Relaxed structures: Pn-3m Cu2O(110) on Pnma K2SO4(010)

3 cells of Cu2O(110) on 1 of K2SO4(010), with [1-11] along [100]; the film is strained by +0.4% and −4.5% in the plane and +3.3% along its normal. The learned potential PET-MAD placed the film on the substrate, for up to three pairs of terminations. DFT then relaxed up to 6 Å on each side of the interface, with the rest of the substrate held and the rest of the film rigid, and the same atoms of each slab alone.

The interface (96 Cu, 28 K, 104 O and 14 S atoms), relaxed in r2SCAN+rVV10:
242
Lattice="7.3753 0 0 0 9.9218 0 0 0 57.6" pbc="T T F"
O 2.382 1.346 6.928
O 6.072 3.616 6.926
K 4.981 1.244 7.929
K 1.297 3.714 7.934
O 0.308 0.713 8.055
S 1.793 0.662 8.084
O 3.998 4.25 8.051
S 5.483 4.301 8.081
O 5.931 5.722 8.134
O 2.242 9.162 8.137
K 3.595 6.927 8.256
K 7.28 7.959 8.26
O 2.264 1.343 9.335
O 5.953 3.622 9.333
O 1.419 6.358 9.679
O 5.102 8.534 9.678
K 0.122 1.996 10.92
K 3.811 2.965 10.921
O 1.518 4.308 10.949
S 1.961 5.723 10.912
O 3.436 5.821 10.908
O 7.12 9.058 10.908
S 5.646 9.16 10.913
O 5.206 0.654 10.957
K 6.139 5.846 10.973
K 2.447 9.035 10.973
O 1.419 6.425 12.104
O 5.104 8.455 12.103
O 2.238 1.477 12.584
O 5.925 3.484 12.584
O 0.246 0.832 13.792
S 1.719 0.795 13.792
K 4.94 0.895 13.792
K 1.252 4.066 13.792
O 3.933 4.128 13.792
S 5.407 4.166 13.792
O 5.897 5.567 13.792
K 3.598 6.963 13.792
K 7.286 7.92 13.792
O 2.209 9.316 13.792
O 2.238 1.477 15
O 5.925 3.484 15
O 1.45 6.438 15.422
O 5.138 8.445 15.422
O 5.166 0.606 16.63
K 0.09 2.002 16.63
K 3.777 2.959 16.63
O 1.478 4.355 16.63
S 1.969 5.756 16.63
O 3.442 5.793 16.63
K 6.123 5.856 16.63
K 2.436 9.027 16.63
S 5.656 9.127 16.63
O 7.13 9.089 16.63
O 1.45 6.438 17.838
O 5.138 8.445 17.838
O 2.238 1.477 18.26
O 5.925 3.484 18.26
O 0.246 0.832 19.468
S 1.719 0.795 19.468
K 4.94 0.895 19.468
K 1.252 4.066 19.468
O 3.933 4.128 19.468
S 5.407 4.166 19.468
O 5.897 5.567 19.468
K 3.598 6.963 19.468
K 7.286 7.92 19.468
O 2.209 9.316 19.468
O 2.238 1.477 20.676
O 5.925 3.484 20.676
O 1.541 6.428 21.213
O 5.103 8.371 21.205
K 3.748 2.9 22.244
O 7.186 9.077 22.199
O 5.199 0.572 22.348
K 6.227 5.87 22.293
K 2.488 8.97 22.262
S 5.72 9.104 22.35
K 0.071 2.009 22.354
O 3.544 5.707 22.39
S 2.069 5.768 22.438
O 1.489 4.402 22.523
O 1.661 6.55 23.639
O 5.326 8.44 23.624
O 2.265 1.221 23.72
O 5.721 3.6 23.741
O 0.27 0.616 24.962
S 1.716 0.849 25.039
S 5.727 4.145 25.111
O 6.307 5.505 25.105
K 3.935 6.913 25.167
K 1.616 4.346 25.419
K 0.045 7.87 25.447
O 2.394 9.443 25.415
K 4.957 0.999 25.498
O 4.336 4.185 25.633
O 6.58 3.231 25.918
O 2.086 1.861 26.03
Cu 2.677 8.974 27.232
Cu 0.009 2.383 27.445
Cu 3.84 4.562 27.889
O 1.91 4.691 28.052
O 7.022 7.89 28.063
O 4.596 1.08 28.154
O 5.646 4.574 28.485
Cu 2.44 6.416 28.487
Cu 5.244 7.954 28.47
Cu 0.31 9.545 28.474
Cu 2.813 1.286 28.558
Cu 5.226 2.743 28.64
Cu 0.117 4.672 28.625
O 3.398 7.977 28.592
O 0.957 1.334 28.659
Cu 0.121 7.189 29.708
Cu 5.101 0.459 29.799
Cu 2.356 3.973 29.773
Cu 5.077 5.514 29.964
Cu 2.654 8.87 30.029
Cu 0.147 2.22 30.066
Cu 4.895 3.154 31.44
O 3.057 3.287 31.36
Cu 0.023 4.831 31.412
O 4.319 6.36 31.418
Cu 2.48 6.457 31.419
O 0.643 6.562 31.383
Cu 2.49 1.549 31.461
O 6.735 3.116 31.476
Cu 4.965 8.07 31.481
O 1.893 9.739 31.458
Cu 0.062 9.754 31.499
O 5.607 9.781 31.463
Cu 4.956 0.659 32.971
Cu 0.04 2.313 32.971
Cu 2.498 3.966 32.971
Cu 4.956 5.62 32.971
Cu 0.039 7.273 32.971
Cu 2.498 8.928 32.971
O 4.333 1.424 34.52
Cu 2.499 1.49 34.518
O 0.665 1.551 34.52
Cu 4.959 3.14 34.521
O 1.875 4.731 34.52
Cu 0.041 4.797 34.518
O 5.582 4.859 34.52
Cu 2.5 6.448 34.521
O 6.791 8.038 34.52
Cu 4.958 8.104 34.518
O 3.123 8.166 34.52
Cu 0.042 9.755 34.521
Cu 4.956 0.659 36.068
Cu 0.039 2.312 36.069
Cu 2.498 3.967 36.068
Cu 4.956 5.62 36.069
Cu 0.04 7.274 36.068
Cu 2.498 8.927 36.069
Cu 2.5 1.487 37.618
Cu 4.958 3.143 37.616
O 6.791 3.077 37.617
O 3.123 3.205 37.617
Cu 0.042 4.794 37.618
O 4.333 6.385 37.617
O 0.665 6.512 37.617
Cu 2.499 6.451 37.616
Cu 4.959 8.101 37.618
O 1.875 9.692 37.617
Cu 0.041 9.758 37.616
O 5.582 9.819 37.617
Cu 4.956 0.659 39.167
Cu 0.04 2.313 39.166
Cu 2.498 3.966 39.167
Cu 4.956 5.62 39.166
Cu 0.039 7.273 39.167
Cu 2.498 8.928 39.166
O 4.333 1.424 40.715
Cu 2.499 1.49 40.714
O 0.665 1.551 40.715
Cu 4.959 3.14 40.716
O 1.875 4.731 40.715
Cu 0.041 4.797 40.714
O 5.582 4.859 40.715
Cu 2.5 6.448 40.716
O 6.791 8.038 40.715
Cu 4.958 8.104 40.714
O 3.123 8.166 40.715
Cu 0.042 9.755 40.716
Cu 4.956 0.659 42.264
Cu 0.039 2.312 42.265
Cu 2.498 3.967 42.264
Cu 4.956 5.62 42.265
Cu 0.04 7.274 42.264
Cu 2.498 8.927 42.265
Cu 2.5 1.487 43.814
Cu 4.958 3.143 43.811
O 6.791 3.077 43.813
O 3.123 3.205 43.813
Cu 0.042 4.794 43.814
O 4.333 6.385 43.813
O 0.665 6.512 43.813
Cu 2.499 6.451 43.811
Cu 4.959 8.101 43.814
O 1.875 9.692 43.813
Cu 0.041 9.758 43.811
O 5.582 9.819 43.813
Cu 4.956 0.659 45.362
Cu 0.04 2.313 45.361
Cu 2.498 3.966 45.362
Cu 4.956 5.62 45.361
Cu 0.039 7.273 45.362
Cu 2.498 8.928 45.361
O 4.322 1.425 46.888
Cu 2.484 1.495 46.896
O 0.646 1.569 46.913
Cu 4.905 3.164 46.907
O 1.863 4.732 46.888
Cu 0.025 4.802 46.896
O 5.562 4.877 46.913
Cu 2.446 6.471 46.907
O 6.78 8.039 46.888
Cu 4.942 8.11 46.896
O 3.104 8.184 46.913
Cu 7.363 9.778 46.907
Cu 5.037 0.551 48.351
Cu 7.335 2.357 48.443
Cu 2.579 3.858 48.351
Cu 4.876 5.664 48.443
Cu 0.12 7.166 48.351
Cu 2.418 8.972 48.443
Cu 7.338 0.035 49.782
Cu 2.22 1.566 49.819
Cu 4.88 3.342 49.782
Cu 7.137 4.873 49.819
Cu 2.422 6.65 49.782
Cu 4.678 8.181 49.819
O 6.666 3.143 49.937
O 4.208 6.45 49.937
O 1.749 9.758 49.937
O 3.048 3.2 50.054
O 0.589 6.507 50.054
O 5.506 9.815 50.054
Cu 4.355 1.23 50.693
Cu 1.896 4.537 50.693
Cu 6.813 7.845 50.693

The strained slab of Pn-3m Cu2O(110) alone (96 Cu and 48 O atoms), relaxed in r2SCAN+rVV10:
144
Lattice="7.3753 0 0 0 9.9218 0 0 0 35.84" pbc="T T F"
Cu 2.046 0.11 6.612
O 0.693 1.372 6.629
Cu 1.306 3.102 6.555
Cu 3.6 4.678 6.575
O 5.456 4.943 6.668
O 4.965 1.355 6.813
Cu 5.47 3.099 6.841
O 2.999 8.426 6.812
O 1.745 4.932 6.9
O 6.598 7.938 6.941
Cu 7.254 5.14 6.976
Cu 7.052 9.713 6.954
Cu 2.243 6.757 7.058
Cu 4.804 8.155 7.071
Cu 3.314 2.063 7.429
Cu 0.162 1.992 8.398
Cu 5.054 5.629 8.379
Cu 5.187 0.636 8.467
Cu 7.31 7.283 8.467
Cu 2.338 4.103 8.614
Cu 2.691 8.84 8.625
Cu 2.604 1.529 9.946
O 6.934 2.971 9.906
Cu 0.09 4.736 9.945
Cu 5.089 3.112 9.966
O 3.24 3.252 10.012
O 4.348 6.282 9.972
Cu 2.506 6.434 9.964
O 0.66 6.491 9.985
Cu 4.933 8.024 10.005
Cu 0.081 9.716 10.03
O 1.921 9.748 10.049
O 5.614 9.725 10.063
Cu 4.994 0.647 11.544
Cu 0.078 2.301 11.543
Cu 2.536 3.954 11.544
Cu 4.994 5.609 11.543
Cu 0.077 7.262 11.544
Cu 2.536 8.916 11.543
O 4.371 1.412 13.092
O 0.703 1.54 13.092
Cu 2.537 1.478 13.091
Cu 4.997 3.129 13.093
O 1.913 4.719 13.092
Cu 0.079 4.785 13.091
O 5.62 4.847 13.092
Cu 2.538 6.436 13.093
O 6.829 8.027 13.092
Cu 4.996 8.092 13.091
O 3.161 8.154 13.092
Cu 0.08 9.743 13.093
Cu 4.994 0.648 14.641
Cu 0.077 2.301 14.642
Cu 2.536 3.955 14.641
Cu 4.994 5.608 14.642
Cu 0.078 7.262 14.641
Cu 2.536 8.915 14.642
Cu 2.538 1.475 16.191
Cu 4.996 3.132 16.189
O 6.829 3.066 16.19
O 3.161 3.193 16.19
Cu 0.08 4.782 16.191
Cu 2.537 6.439 16.189
O 4.371 6.373 16.19
O 0.703 6.501 16.19
Cu 4.997 8.089 16.191
Cu 0.079 9.746 16.189
O 1.913 9.68 16.19
O 5.62 9.808 16.19
Cu 4.994 0.647 17.74
Cu 0.078 2.301 17.739
Cu 2.536 3.954 17.74
Cu 4.994 5.609 17.739
Cu 0.077 7.262 17.74
Cu 2.536 8.916 17.739
O 4.371 1.412 19.288
O 0.703 1.54 19.288
Cu 2.537 1.478 19.286
Cu 4.997 3.129 19.289
O 1.913 4.719 19.288
Cu 0.079 4.785 19.286
O 5.62 4.847 19.288
Cu 2.538 6.436 19.289
O 6.829 8.027 19.288
Cu 4.996 8.092 19.286
O 3.161 8.154 19.288
Cu 0.08 9.743 19.289
Cu 4.994 0.648 20.836
Cu 0.077 2.301 20.837
Cu 2.536 3.955 20.836
Cu 4.994 5.608 20.837
Cu 0.078 7.262 20.836
Cu 2.536 8.915 20.837
Cu 2.538 1.475 22.387
Cu 4.996 3.132 22.384
O 6.829 3.066 22.386
O 3.161 3.193 22.385
Cu 0.08 4.782 22.387
Cu 2.537 6.439 22.384
O 4.371 6.373 22.386
O 0.703 6.501 22.385
Cu 4.997 8.089 22.387
Cu 0.079 9.746 22.384
O 1.913 9.68 22.386
O 5.62 9.808 22.385
Cu 4.994 0.647 23.935
Cu 0.078 2.301 23.934
Cu 2.536 3.954 23.935
Cu 4.994 5.609 23.934
Cu 0.077 7.262 23.935
Cu 2.536 8.916 23.934
O 4.36 1.413 25.461
Cu 2.522 1.483 25.469
O 0.684 1.558 25.486
Cu 4.943 3.152 25.48
O 1.901 4.72 25.461
Cu 0.064 4.791 25.469
O 5.6 4.865 25.486
Cu 2.484 6.459 25.48
O 6.818 8.027 25.461
Cu 4.98 8.098 25.469
O 3.142 8.172 25.486
Cu 0.026 9.767 25.48
Cu 5.075 0.539 26.924
Cu 2.617 3.847 26.924
Cu 0.158 7.154 26.924
Cu 7.373 2.345 27.015
Cu 4.914 5.653 27.015
Cu 2.456 8.96 27.015
Cu 0.001 0.024 28.355
Cu 2.258 1.554 28.392
Cu 4.918 3.331 28.355
Cu 7.175 4.861 28.392
Cu 2.46 6.638 28.355
Cu 4.716 8.169 28.392
O 6.704 3.131 28.51
O 4.246 6.439 28.51
O 1.787 9.746 28.51
O 3.086 3.188 28.627
O 0.627 6.496 28.627
O 5.544 9.803 28.627
Cu 4.393 1.218 29.266
Cu 1.934 4.526 29.266
Cu 6.851 7.833 29.266
